Relaxed structures: P63mc CdS(10-10) on R-3m CdCN2(01-12)

4 cells of CdS(10-10) on 6 of CdCN2(01-12), with [0001] along [2-1-10]; the film is strained by +4.5% and −4.7% in the plane and +0.4% along its normal. The learned potential PET-MAD placed the film on the substrate, for up to three pairs of terminations. DFT then relaxed up to 6 Å on each side of the interface, with the rest of the substrate held and the rest of the film rigid, and the same atoms of each slab alone.

The strained slab of P63mc CdS(10-10) alone (48 Cd and 48 S atoms), relaxed in r2SCAN+rVV10:
96
Lattice="7.0657 0 0 0 15.8178 0 0 0 33.6" pbc="T T F"
S 6.534 0.304 7.006
S 6.534 4.259 7.006
S 6.534 8.214 7.005
S 6.536 12.167 7.006
Cd 1.74 0.31 7.785
Cd 1.74 4.263 7.787
Cd 1.741 8.217 7.785
Cd 1.741 12.172 7.787
Cd 5.734 2.281 8.301
Cd 5.735 6.237 8.301
Cd 5.734 10.191 8.3
Cd 5.736 14.144 8.301
S 3.12 2.286 8.446
S 3.121 6.241 8.445
S 3.121 10.195 8.446
S 3.122 14.149 8.446
S 6.712 2.278 10.715
S 6.712 6.232 10.716
S 6.711 10.187 10.715
S 6.712 14.14 10.716
Cd 2.198 2.284 10.835
Cd 2.198 6.239 10.836
Cd 2.197 10.193 10.836
Cd 2.198 14.147 10.835
S 3.225 0.309 12.024
Cd 5.791 0.297 12.003
S 3.225 4.263 12.024
Cd 5.791 4.252 12.003
S 3.225 8.217 12.024
Cd 5.791 8.206 12.003
S 3.225 12.172 12.024
Cd 5.791 12.161 12.003
Cd 2.258 0.3 14.374
S 6.759 0.306 14.353
Cd 2.258 4.254 14.374
S 6.759 4.261 14.353
Cd 2.258 8.209 14.374
S 6.759 8.215 14.353
Cd 2.258 12.163 14.374
S 6.759 12.17 14.353
S 3.225 2.286 15.634
Cd 5.791 2.275 15.612
S 3.225 6.24 15.634
Cd 5.791 6.229 15.612
S 3.225 10.195 15.634
Cd 5.791 10.183 15.612
S 3.225 14.149 15.634
Cd 5.791 14.138 15.612
Cd 2.258 2.277 17.984
S 6.759 2.283 17.962
Cd 2.258 6.231 17.984
S 6.759 6.238 17.962
Cd 2.258 10.186 17.984
S 6.759 10.192 17.962
Cd 2.258 14.14 17.984
S 6.759 14.147 17.962
S 3.225 0.309 19.243
Cd 5.791 0.297 19.221
S 3.225 4.263 19.243
Cd 5.791 4.252 19.221
S 3.225 8.217 19.243
Cd 5.791 8.206 19.221
S 3.225 12.172 19.243
Cd 5.791 12.161 19.221
Cd 2.258 0.3 21.593
S 6.759 0.306 21.572
Cd 2.258 4.254 21.593
S 6.759 4.261 21.572
Cd 2.258 8.209 21.593
S 6.759 8.215 21.572
Cd 2.258 12.163 21.593
S 6.759 12.17 21.572
Cd 5.732 2.282 22.761
Cd 5.732 6.236 22.761
Cd 5.732 10.191 22.761
Cd 5.732 14.145 22.761
S 3.18 2.28 22.884
S 3.18 6.234 22.884
S 3.18 10.188 22.884
S 3.18 14.143 22.884
S 6.652 2.284 25.153
S 6.652 6.239 25.153
S 6.652 10.193 25.153
S 6.652 14.147 25.153
Cd 2.201 2.282 25.294
Cd 2.201 6.236 25.294
Cd 2.201 10.19 25.294
Cd 2.201 14.145 25.294
Cd 5.267 0.306 25.814
Cd 5.267 4.26 25.814
Cd 5.267 8.215 25.814
Cd 5.267 12.169 25.814
S 2.996 0.304 26.595
S 2.996 4.259 26.595
S 2.996 8.213 26.595
S 2.996 12.168 26.595
